Relaxed structures: Re(0001) on La2SiO5(100) (X1 oxyorthosilicate structure)

The metal film is strained to fit the substrate, and the learned potential PET-MAD placed it. DFT then relaxed the substrate's upper half and the film's two nearest planes, with the rest of the film rigid.

The substrate's slab alone (16 La, 40 O and 8 Si atoms), relaxed in r2SCAN+rVV10:
64
Lattice="-7.4629 7.0313 0 -7.4629 -7.0313 0 0 0 26.7779" pbc="T T F"
O -7.01 -4.949 5.517
O -9.521 -3.655 5.5
O -11.643 -1.433 5.518
O -4.18 -1.433 5.518
O -9.131 -0.139 5.501
O -1.668 -0.139 5.501
O -7.01 2.082 5.517
O -9.521 3.376 5.5
La -4.406 -3.76 5.561
La -14.246 -0.244 5.561
La -6.784 -0.244 5.561
La -4.406 3.272 5.561
Si -8.054 -3.838 6.141
Si -10.599 -0.322 6.142
Si -3.137 -0.322 6.142
Si -8.054 3.193 6.141
O -7.038 -2.515 6.192
O -11.616 1.001 6.192
O -4.153 1.001 6.192
O -7.038 4.517 6.192
O -8.333 -4.089 7.774
O -4.633 -3.725 7.822
O -10.321 -0.572 7.774
O -2.858 -0.572 7.774
O -14.023 -0.21 7.823
O -6.56 -0.21 7.823
O -8.333 2.943 7.774
O -4.633 3.306 7.822
La -6.54 -2.526 8.697
La -12.117 0.99 8.697
La -4.654 0.99 8.697
La -6.54 4.506 8.697
La -10.256 -2.745 8.993
La -8.4 0.771 8.993
La -0.937 0.771 8.993
La -10.256 4.287 8.993
O -8.354 -1.576 9.84
O -10.302 1.939 9.839
O -2.839 1.939 9.839
O -8.354 5.455 9.84
O -6.592 -4.746 9.889
O -12.065 -1.23 9.888
O -4.602 -1.23 9.888
O -6.592 2.285 9.889
O -7.892 -6.292 11.488
Si -6.869 -4.974 11.528
O -10.765 -2.777 11.488
O -3.303 -2.777 11.488
Si -11.788 -1.459 11.527
Si -4.325 -1.459 11.527
O -7.892 0.739 11.488
Si -6.869 2.057 11.528
O -7.909 -3.852 12.135
La -8.129 -1.538 12.107
O -10.749 -0.337 12.134
O -3.286 -0.337 12.134
La -10.529 1.978 12.107
La -3.066 1.978 12.107
O -7.909 3.179 12.135
La -8.128 5.493 12.108
O -5.788 -1.633 12.178
O -12.87 1.883 12.18
O -5.407 1.883 12.18
O -5.788 5.398 12.178

The strained film alone (60 Re atoms), relaxed in r2SCAN+rVV10:
60
Lattice="-7.4629 7.0313 0 -7.4629 -7.0313 0 0 0 26.7779" pbc="T T F"
Re -8.87 -4.917 14.489
Re -6.382 -3.51 14.489
Re -8.87 -2.104 14.489
Re -3.894 -2.104 14.489
Re -11.357 -0.698 14.489
Re -6.382 -0.698 14.489
Re -1.407 -0.698 14.489
Re -13.845 0.708 14.489
Re -8.87 0.708 14.489
Re -3.895 0.708 14.489
Re -11.357 2.115 14.489
Re -6.382 2.115 14.489
Re -8.87 3.521 14.489
Re -3.894 3.521 14.489
Re -6.382 4.927 14.489
Re -7.219 -4.92 16.535
Re -9.706 -3.514 16.535
Re -4.731 -3.514 16.535
Re -12.194 -2.108 16.535
Re -7.219 -2.108 16.535
Re -2.243 -2.108 16.535
Re -9.706 -0.701 16.535
Re -4.731 -0.701 16.535
Re -12.194 0.705 16.535
Re -7.219 0.705 16.535
Re -2.243 0.705 16.535
Re -9.706 2.111 16.535
Re -4.731 2.111 16.535
Re -7.219 3.518 16.535
Re -7.219 6.33 16.535
Re -8.87 -4.925 18.766
Re -6.382 -3.519 18.766
Re -8.87 -2.113 18.766
Re -3.894 -2.113 18.766
Re -11.357 -0.707 18.766
Re -6.382 -0.707 18.766
Re -1.407 -0.707 18.766
Re -13.845 0.7 18.766
Re -8.87 0.7 18.766
Re -3.894 0.7 18.766
Re -11.357 2.106 18.766
Re -6.382 2.106 18.766
Re -8.87 3.512 18.766
Re -3.894 3.512 18.766
Re -6.382 4.919 18.766
Re -7.211 -4.925 20.991
Re -9.699 -3.519 20.991
Re -4.724 -3.519 20.991
Re -12.186 -2.113 20.991
Re -7.211 -2.113 20.991
Re -9.699 -0.706 20.991
Re -4.724 -0.707 20.991
Re -12.186 0.7 20.991
Re -7.211 0.7 20.991
Re -2.236 0.7 20.991
Re -9.699 2.106 20.991
Re -4.724 2.106 20.991
Re -7.211 3.512 20.991
Re -9.699 4.919 20.991
Re -7.211 6.325 20.991
